Relaxed surfaces of YGe64 (P-43m)

Miller indices refer to the conventional cell with roughly a = 11.6 Å. A slab's termination, or an adsorbate's site, needn't be the most stable one. Unless it was free, the lattice is the bulk crystal's, which may come from another functional.

A (111) slab (128 Ge and 2 Y atoms), relaxed in r2SCAN with the first 65 atoms held:
130
Lattice="16.1955 0 0 8.0977 14.0257 0 0 0 26.3363" pbc="T T F"
Ge 0 0 11.028
Ge 8.098 0 11.027
Ge 14.176 3.509 11.023
Ge 18.215 3.509 11.023
Ge 4.049 7.013 11.027
Ge 12.146 7.013 11.027
Ge 16.195 7.016 11.029
Ge 10.127 10.522 11.023
Ge 14.174 10.518 11.029
Ge 18.217 10.518 11.029
Ge 22.264 10.522 11.023
Ge 12.147 14.02 11.023
Ge 20.244 14.02 11.023
Ge 5.986 3.456 11.099
Ge 10.21 3.456 11.099
Ge 8.098 7.114 11.099
Ge 2.032 1.173 11.817
Ge 14.163 1.173 11.817
Ge 16.195 4.681 11.821
Ge 8.098 11.679 11.817
Ge 12.151 11.685 11.821
Ge 20.24 11.685 11.821
Ge 6.066 1.136 11.87
Ge 10.13 1.136 11.87
Ge 4.016 4.685 11.87
Ge 12.179 4.685 11.87
Ge 6.048 8.205 11.87
Ge 10.147 8.205 11.87
Ge 14.17 8.181 11.853
Ge 18.221 8.181 11.853
Ge 16.195 11.689 11.853
Ge 8.098 4.675 12.075
Ge 2.112 1.219 14.262
Ge 6.078 1.166 14.337
Ge 10.117 1.166 14.337
Ge 14.084 1.219 14.262
Ge 4.049 4.681 14.337
Ge 12.147 4.681 14.337
Ge 16.195 4.826 14.28
Ge 6.068 8.179 14.337
Ge 10.127 8.179 14.337
Ge 14.174 8.183 14.331
Ge 18.217 8.183 14.331
Ge 8.098 11.587 14.262
Ge 12.277 11.613 14.28
Ge 20.114 11.613 14.28
Ge 16.195 11.685 14.331
Ge 8.098 4.675 14.493
Ge 16.195 2.546 15.086
Ge 10.302 12.753 15.086
Ge 22.088 12.753 15.086
Ge 8.098 2.308 15.176
Ge 4.081 2.356 15.163
Ge 12.114 2.356 15.163
Ge 6.048 5.859 15.176
Ge 10.148 5.859 15.176
Ge 14.146 5.864 15.168
Ge 18.245 5.864 15.168
Ge 8.098 9.313 15.163
Ge 12.151 9.318 15.168
Ge 20.24 9.318 15.168
Ge 16.195 9.35 15.161
Ge 14.201 12.869 15.168
Ge 18.19 12.869 15.168
Y 0 0 15.986
Ge 3.985 2.301 7.285
Ge 12.21 2.301 7.285
Ge 8.098 9.424 7.285
Ge 16.195 9.35 7.253
Ge 8.098 2.349 7.366
Ge 6.083 5.838 7.366
Ge 10.112 5.838 7.366
Ge 16.195 2.332 7.665
Ge 10.117 12.86 7.665
Ge 22.274 12.86 7.665
Ge 14.181 5.8 8.246
Ge 18.21 5.8 8.246
Ge 12.113 9.381 8.246
Ge 20.278 9.381 8.246
Ge 14.128 12.871 8.246
Ge 18.263 12.871 8.246
Ge 5.874 3.391 8.427
Ge 10.322 3.391 8.427
Ge 8.098 7.243 8.427
Ge 0 0 8.488
Ge 3.952 0.103 8.505
Ge 8.098 0.132 8.517
Ge 12.244 0.103 8.505
Ge 2.065 3.371 8.505
Ge 14.13 3.371 8.505
Ge 4.163 6.947 8.517
Ge 12.032 6.947 8.517
Ge 16.195 7.164 8.527
Ge 14.302 10.444 8.527
Ge 18.089 10.444 8.527
Ge 6.211 10.552 8.505
Ge 9.984 10.552 8.505
Y 8.098 4.675 9.326
Ge 16.195 9.35 17.637
Ge 3.901 2.252 17.66
Ge 12.294 2.252 17.66
Ge 8.098 2.385 17.691
Ge 14.195 5.669 17.677
Ge 18.195 5.669 17.677
Ge 6.115 5.82 17.691
Ge 10.081 5.82 17.691
Ge 8.098 9.521 17.66
Ge 12.008 9.459 17.677
Ge 20.383 9.459 17.677
Ge 14.008 12.923 17.677
Ge 18.383 12.923 17.677
Ge 16.195 2.411 17.769
Ge 10.186 12.82 17.769
Ge 22.205 12.82 17.769
Ge 12.18 7.032 17.928
Ge 20.21 7.032 17.928
Ge 16.195 13.987 17.928
Ge 16.195 6.98 18.212
Ge 14.143 10.536 18.212
Ge 18.248 10.536 18.212
Ge 5.963 3.443 18.303
Ge 10.232 3.443 18.303
Ge 8.098 7.14 18.303
Ge 3.992 0.033 18.807
Ge 12.204 0.033 18.807
Ge 2.025 3.44 18.807
Ge 14.171 3.44 18.807
Ge 6.131 10.552 18.807
Ge 10.065 10.552 18.807
Ge 0 0 18.864

A (110) slab (128 Ge and 2 Y atoms), relaxed in r2SCAN with the first 65 atoms held:
130
Lattice="11.4519 0 0 0 16.1955 0 0 0 29.5013" pbc="T T F"
Ge 2.955 0 11.569
Ge 8.589 0 11.699
Ge 4.316 2.05 11.694
Ge 10.003 2.032 11.666
Ge 2.87 4.049 11.699
Ge 8.582 4.049 11.699
Ge 4.316 6.048 11.704
Ge 10.003 6.066 11.731
Ge 8.589 8.098 11.699
Ge 4.316 10.148 11.704
Ge 10.003 10.13 11.731
Ge 2.87 12.147 11.699
Ge 8.582 12.147 11.699
Ge 4.316 14.146 11.694
Ge 10.003 14.163 11.666
Ge 2.955 8.098 11.829
Ge 1.559 0 13.543
Ge 0 2.112 13.636
Ge 0 14.084 13.636
Ge 7.129 0 13.698
Ge 5.726 2.029 13.718
Ge 1.449 4.081 13.716
Ge 7.136 4.054 13.698
Ge 0 6.078 13.728
Ge 5.726 6.076 13.726
Ge 7.158 8.098 13.722
Ge 0 10.117 13.728
Ge 5.726 10.119 13.726
Ge 1.449 12.114 13.716
Ge 7.136 12.142 13.698
Ge 5.726 14.166 13.718
Ge 1.417 8.098 13.754
Y 0 0 15.748
Ge 2.987 0 15.748
Ge 8.465 0 15.748
Ge 4.323 2.049 15.748
Ge 9.893 2.205 15.748
Ge 2.863 4.049 15.748
Ge 8.497 4.179 15.748
Ge 4.294 6.072 15.748
Ge 10.035 6.104 15.748
Ge 2.867 8.098 15.748
Ge 8.585 8.098 15.748
Ge 4.294 10.123 15.748
Ge 10.035 10.092 15.748
Ge 8.497 12.016 15.748
Ge 2.863 12.147 15.748
Ge 9.893 13.991 15.748
Ge 4.323 14.146 15.748
Ge 1.417 8.098 17.742
Ge 7.129 0 17.797
Ge 5.726 2.029 17.777
Ge 1.449 4.081 17.78
Ge 7.136 4.054 17.798
Ge 0 6.078 17.767
Ge 5.726 6.076 17.769
Ge 7.158 8.098 17.773
Ge 0 10.117 17.767
Ge 5.726 10.119 17.769
Ge 1.449 12.114 17.78
Ge 7.136 12.142 17.798
Ge 5.726 14.166 17.777
Ge 0 2.112 17.86
Ge 0 14.084 17.86
Ge 1.559 0 17.952
Y 0.157 8.098 7.223
Ge 2.658 0 7.366
Ge 2.644 4.046 7.361
Ge 8.332 4.038 7.386
Ge 2.644 12.149 7.361
Ge 8.332 12.158 7.386
Ge 8.361 0 7.461
Ge 9.974 5.906 7.589
Ge 2.952 8.098 7.625
Ge 9.974 10.29 7.589
Ge 8.876 8.098 8.144
Ge 3.827 2.023 8.169
Ge 9.551 2.044 8.171
Ge 3.94 5.959 8.196
Ge 3.94 10.237 8.196
Ge 3.827 14.173 8.169
Ge 9.551 14.152 8.171
Ge 1.453 0 9.584
Ge 7.235 3.999 9.641
Ge 1.493 4.073 9.635
Ge 1.493 12.122 9.635
Ge 7.235 12.197 9.641
Ge 7.151 0 9.667
Ge 0.038 2.048 9.652
Ge 5.742 2.04 9.686
Ge 5.798 6.008 9.723
Ge 11.43 6.064 9.7
Ge 7.079 8.098 9.727
Ge 11.43 10.132 9.7
Ge 5.798 10.187 9.723
Ge 0.038 14.148 9.652
Ge 5.742 14.156 9.686
Ge 1.509 8.098 9.82
Ge 8.58 0 19.817
Ge 4.359 2.083 19.842
Ge 2.849 4.077 19.823
Ge 8.586 4.069 19.816
Ge 4.316 6.1 19.8
Ge 10.018 6.08 19.805
Ge 2.821 8.098 19.781
Ge 8.598 8.098 19.803
Ge 4.316 10.096 19.8
Ge 10.018 10.116 19.805
Ge 2.849 12.118 19.823
Ge 8.586 12.127 19.816
Ge 4.359 14.112 19.842
Ge 9.982 2.032 19.856
Ge 9.982 14.163 19.856
Ge 2.967 0 19.984
Ge 6.646 0 21.314
Ge 0.52 2.032 21.271
Ge 6.654 4.053 21.314
Ge 0.51 6.078 21.287
Ge 6.652 8.098 21.285
Ge 0.51 10.118 21.287
Ge 6.654 12.143 21.314
Ge 0.52 14.163 21.271
Ge 1.637 0 22.115
Ge 5.487 2.036 22.114
Ge 1.688 4.055 22.066
Ge 5.453 6.084 22.056
Ge 1.708 8.098 22.055
Ge 5.453 10.112 22.056
Ge 1.688 12.14 22.066
Ge 5.487 14.159 22.114
